Relaxed structures: amorphous Si58Ca42 oxide

A learned potential made each cell by melting and quenching, and DFT then relaxed it at 0 K.

A cell of the glass, with its volume free (Ca16O60Si22), relaxed in r2SCAN+rVV10:
98
Lattice="11.0254 0 0 0 11.0254 0 0 0 11.0254" pbc="T T T"
Ca 7.152 3.366 0.057
O 6.724 10.346 0.105
O 4.894 2.965 0.194
Si 3.23 7.654 0.176
O 0.847 10.958 0.228
Ca 2.798 4.002 0.457
O 0.836 5.03 0.598
O 10.05 6.723 0.583
Si 9.092 8.021 0.696
Ca 9.307 0.097 0.809
Si 1.052 1.424 0.816
O 7.552 7.462 0.928
O 3.6 6.284 1.008
O 3.283 8.842 1.376
Ca 4.934 10.606 1.411
O 2.418 1.924 1.49
O 7.85 4.89 1.528
O 10.741 1.803 1.596
O 8.139 2.119 1.673
Ca 10.046 3.969 1.716
O 9.651 8.843 1.997
Si 7.266 6.253 2.054
O 5.704 6.289 2.458
Si 4.128 6.091 2.552
O 1.053 7.992 2.846
Si 2.589 8.582 2.836
O 5.059 0.964 3.051
O 3.496 4.746 3.073
Si 8.348 1.577 3.157
Si 10.639 8.717 3.25
O 8.456 11.021 3.222
O 7.962 6.83 3.39
Ca 3.281 2.51 3.482
O 1.085 3.573 3.505
O 3.446 7.337 3.453
O 2.595 10.008 3.611
O 10.141 5.342 3.766
O 10.995 10.193 3.76
O 9.681 2.303 3.965
Ca 1.381 5.668 4.122
O 7.195 2.099 4.244
Si 0.235 2.539 4.341
Si 9.19 6.46 4.355
O 1.279 1.244 4.455
Si 5.737 1.264 4.468
O 10.035 7.884 4.495
Si 1.337 10.661 4.479
O 4.757 2.24 5.302
O 6.039 10.999 5.436
Ca 8.29 10.382 5.453
O 8.575 6.047 5.817
O 0.03 3.102 5.891
Ca 8.494 3.316 5.851
O 7.334 8.402 5.932
O 1.39 10.048 5.932
O 1.113 5.543 6.417
O 3.214 8.152 6.598
Ca 5.298 9.109 6.588
Si 7.678 7.1 6.768
O 8.345 1.405 6.92
Si 0.928 4.039 6.915
O 2.422 3.386 7.093
Si 2.442 9.487 7.064
Ca 5.146 1.217 7.241
O 6.212 6.432 7.236
O 9.638 10.258 7.339
O 3.503 10.665 7.407
O 7.622 4.213 7.644
O 4.967 4.14 7.771
Si 9.226 0.623 8.01
Si 6.316 5.009 8.133
Ca 2.223 6.824 8.227
O 8.456 7.29 8.167
Si 3.47 3.766 8.299
O 0.07 3.898 8.309
O 1.51 9.139 8.351
O 6.351 9.94 8.486
O 10.576 1.386 8.6
Ca 10.296 8.613 8.616
O 3.674 2.258 8.952
Ca 9.156 5.281 9.019
O 2.898 4.875 9.275
O 0.086 6.459 9.275
Ca 2.07 0.144 9.388
O 8.414 0.431 9.453
O 6.076 1.399 9.488
Si 10.784 2.76 9.473
Si 6.861 10.931 9.647
O 6.607 5.415 9.674
Ca 6.509 7.867 9.768
O 4.179 7.921 9.98
Si 4.62 1.753 10.232
O 9.528 3.368 10.277
O 1.083 2.406 10.372
O 9.134 8.997 10.493
O 3.949 0.378 10.65
Si 0.457 6.362 10.845
O 1.642 7.511 10.907

A cell of the glass, with its volume free (Ca16O60Si22), relaxed in r2SCAN+rVV10:
98
Lattice="11.0633 0 0 0 11.0633 0 0 0 11.0633" pbc="T T T"
O 6.076 2.234 0.22
Ca 1.543 7.425 0.401
O 10.624 0.099 0.498
O 3.759 6.841 0.46
Si 2.815 3.926 0.683
O 7.799 8.805 0.655
O 1.419 4.773 0.795
Ca 4.929 0.417 0.866
O 9.036 4.569 0.9
O 2.531 2.343 1.108
O 6.139 5.689 1.113
O 5.229 9.145 1.258
Ca 8.257 6.71 1.539
Si 4.603 6.034 1.567
O 3.865 4.512 1.818
Si 6.719 9.178 1.849
Ca 7.012 3.734 2.012
Si 10.492 0.108 2.131
O 10.407 7.027 2.125
O 6.913 10.783 2.127
O 3.224 0.058 2.261
Si 2.276 1.325 2.352
Ca 10.833 4.773 2.383
O 1.553 8.323 2.498
O 9.185 0.926 2.629
O 0.718 0.95 2.625
O 10.335 9.676 2.722
Ca 3.611 8.915 2.868
O 4.42 6.666 3.048
Si 0.04 8.202 3.019
O 7.15 8.213 3.067
Si 7.73 0.555 3.271
O 6.865 1.936 3.335
O 2.681 2.212 3.697
O 9.093 3.99 3.669
O 5.59 3.985 4.139
Ca 3.452 4.736 4.15
O 0.365 4.714 4.639
O 10.834 7.999 4.596
O 7.715 10.857 4.65
Si 6.111 2.578 4.682
O 4.897 1.454 4.943
Ca 5.663 7.19 4.86
Si 3.301 1.516 5.031
Si 9.969 4.023 5.028
Ca 8.81 8.977 5.015
O 4.445 9.132 5.005
O 2.697 0.049 5.401
O 3.83 6.203 5.77
O 7.65 7.272 5.895
O 7.012 2.41 5.962
O 10.101 2.734 6.022
O 9.267 5.133 6.094
Ca 0.368 6.509 6.122
Si 3.577 9.861 6.104
O 2.775 2.557 6.154
Ca 6.825 0.221 6.76
Si 8.248 6.182 6.886
O 2.518 8.934 6.932
O 8.899 10.235 7.035
Ca 0.551 1.521 7.067
Si 3.507 5.981 7.331
O 4.529 10.603 7.256
Ca 8.241 3.257 7.481
O 3.979 4.356 7.628
O 1.912 5.987 7.597
Si 3.086 3.018 7.737
O 7.274 5.305 7.8
O 9.489 6.925 7.78
O 0.202 9.468 7.906
O 1.591 3.018 8.303
Si 1.774 9.441 8.332
Si 9.82 10.102 8.307
O 2.216 0.002 8.354
O 4.052 1.887 8.367
O 4.413 6.725 8.428
Si 3.842 0.308 8.59
O 6.883 1.489 8.605
O 10.232 0.572 8.915
Si 9.795 6.497 9.33
O 6.622 8.706 9.266
O 9.88 4.82 9.352
Ca 5.469 5.009 9.422
Ca 1.336 4.889 9.463
O 9.235 9.354 9.605
O 2.237 8.734 9.659
O 7.862 3.409 9.903
O 0.139 6.888 9.883
O 4.409 10.78 9.926
Ca 4.529 8.42 9.992
Si 7.118 1.906 10.115
Si 7.917 8.537 10.101
O 8.496 6.955 10.217
O 3.426 4.098 10.285
Si 9.876 1.009 10.467
O 10.29 2.593 10.602
Si 9.278 3.883 10.551
O 8.291 0.929 10.747

A cell of the glass, with its volume free (Ca16O60Si22), relaxed in r2SCAN+rVV10:
98
Lattice="11.0552 0 0 0 11.0552 0 0 0 11.0552" pbc="T T T"
O 0.48 9.5 0.145
O 1.723 1.528 0.342
Ca 10.448 1.814 0.529
O 1.869 6.39 0.734
Ca 7.837 9.788 0.755
O 9.927 4.159 0.932
O 7.787 7.462 1.152
Ca 10.58 6.316 1.34
O 4.417 5.647 1.409
O 4.724 10.791 1.42
O 5.295 3.177 1.468
Si 0.096 9.69 1.746
O 9.792 10.681 1.844
Si 2.853 5.947 1.936
O 6.915 5.16 1.995
Si 5.409 4.615 2.238
Ca 2.825 0.906 2.26
O 2.345 4.461 2.436
O 10.956 8.232 2.369
Si 7.458 6.627 2.481
O 1.234 10.453 2.551
O 1.04 2.244 3.117
O 7.598 10.075 3.13
O 10.945 4.778 3.24
O 3.07 6.973 3.15
Ca 5.35 9.68 3.341
Si 1.228 3.787 3.407
Si 9.017 10.795 3.354
O 8.837 6.302 3.452
O 6.423 7.333 3.477
O 8.864 1.332 3.747
O 5.093 4.425 3.789
Ca 1.68 8.577 3.813
Si 9.621 5.039 4.156
O 3.158 10.2 4.241
O 8.594 3.791 4.293
O 5.085 0.654 4.377
Ca 6.088 2.503 4.424
O 9.909 10.037 4.425
Ca 4.708 6.416 4.792
Ca 0.663 0.625 4.85
Si 9.055 2.364 5.024
O 1.636 4.094 4.977
Ca 8.161 8.518 5.024
Si 3.806 0.216 5.292
O 2.718 1.357 5.602
O 10.246 5.308 5.643
O 1.382 6.549 5.62
O 5.953 8.67 5.641
O 10.47 2.41 5.698
O 3.425 8.097 5.838
O 7.786 2.092 6.013
Si 0.795 5.057 6.018
O 1.025 8.988 6.204
Si 1.984 7.736 6.508
O 5.311 2.28 6.631
Si 4.718 8.91 6.606
O 4.247 10.45 6.694
Ca 3.218 3.154 6.85
O 4.109 5.546 6.931
O 9.489 8.499 6.872
O 10.722 11.045 6.875
Si 10.747 9.488 7.1
Si 6.754 2.296 7.303
O 1.174 4.547 7.464
O 6.918 3.831 7.84
Ca 11.031 1.891 8.024
O 2.284 7.306 8.023
O 4.776 8.006 7.979
Si 3.873 6.601 8.103
O 7.262 1.156 8.356
O 2.183 2.112 8.679
O 0.218 9.111 8.669
Ca 9.124 7.376 8.856
O 7.115 6.324 8.977
Si 7.088 4.738 9.167
O 3.738 6.131 9.617
O 10.63 0.466 9.74
Ca 1.749 4.592 9.691
O 10.903 3.331 9.76
O 8.422 4.154 9.822
Si 10.551 9.962 9.912
Si 6.989 0.865 9.953
O 3.609 0.265 10.085
Si 2.688 1.635 10.129
O 10.449 5.941 10.081
O 9.148 9.205 10.133
O 5.832 1.948 10.243
O 6.162 10.478 10.21
O 5.857 4.513 10.264
Ca 2.198 8.083 10.265
Si 9.908 4.42 10.404
O 3.574 3.075 10.507
Ca 5.605 6.913 10.702
O 4.238 8.785 10.832
Si 5.136 3.196 10.89
Si 4.64 10.351 10.923
O 8.17 0.898 10.996
